Relaxed structures from a DFT study of gaseous HfCpMe; name: (cyclopentadienyl)(methyl)hafnium

They can include metastable forms and fragments. An ion may have rearranged or come apart. Learned potentials proposed many of the starting structures.

The neutral form of HfCpMe (6 C, 8 H and 1 Hf atoms, singlet), relaxed in ωB97X-D3(BJ):
15
pbc="F F F"
Hf 0.736 -0.085 -0.326
C -1.236 -1.03 0.971
C -1.752 -0.618 -0.281
C -1.631 0.791 -0.365
C -1.039 1.252 0.84
C -0.795 0.123 1.666
H -1.189 -2.056 1.337
H -2.171 -1.272 -1.047
H -1.952 1.412 -1.201
H -0.832 2.291 1.096
H -0.361 0.142 2.666
C 2.772 -0.215 -1.213
H 2.891 -1.138 -1.814
H 2.994 0.636 -1.885
H 3.566 -0.231 -0.442

The cation of HfCpMe (6 C, 8 H and 1 Hf atoms, charge +1, doublet), relaxed in ωB97X-D3(BJ):
15
pbc="F F F"
Hf 0.616 -0.287 1.08
C -1.44 0.46 0.073
C -0.525 0.139 -0.971
C 0.553 1.068 -0.911
C 0.286 1.975 0.149
C -0.938 1.601 0.754
H -2.377 -0.056 0.288
H -0.636 -0.669 -1.694
H 1.415 1.097 -1.579
H 0.925 2.809 0.449
H -1.413 2.094 1.605
C 0.829 -2.27 0.261
H 1.388 -2.811 1.059
H -0.115 -2.816 0.097
H 1.432 -2.336 -0.661

The anion of HfCpMe (6 C, 8 H and 1 Hf atoms, charge -1, doublet), relaxed in ωB97X-D3(BJ):
15
pbc="F F F"
Hf 0.704 -0.136 -0.401
C -1.309 -1.059 0.922
C -1.879 -0.568 -0.271
C -1.662 0.828 -0.332
C -0.95 1.217 0.842
C -0.729 0.037 1.623
H -1.296 -2.102 1.239
H -2.354 -1.172 -1.045
H -1.983 1.488 -1.138
H -0.693 2.237 1.128
H -0.259 -0.008 2.606
C 2.828 -0.169 -1.174
H 3.126 -1.23 -1.326
H 2.878 0.334 -2.163
H 3.577 0.303 -0.509
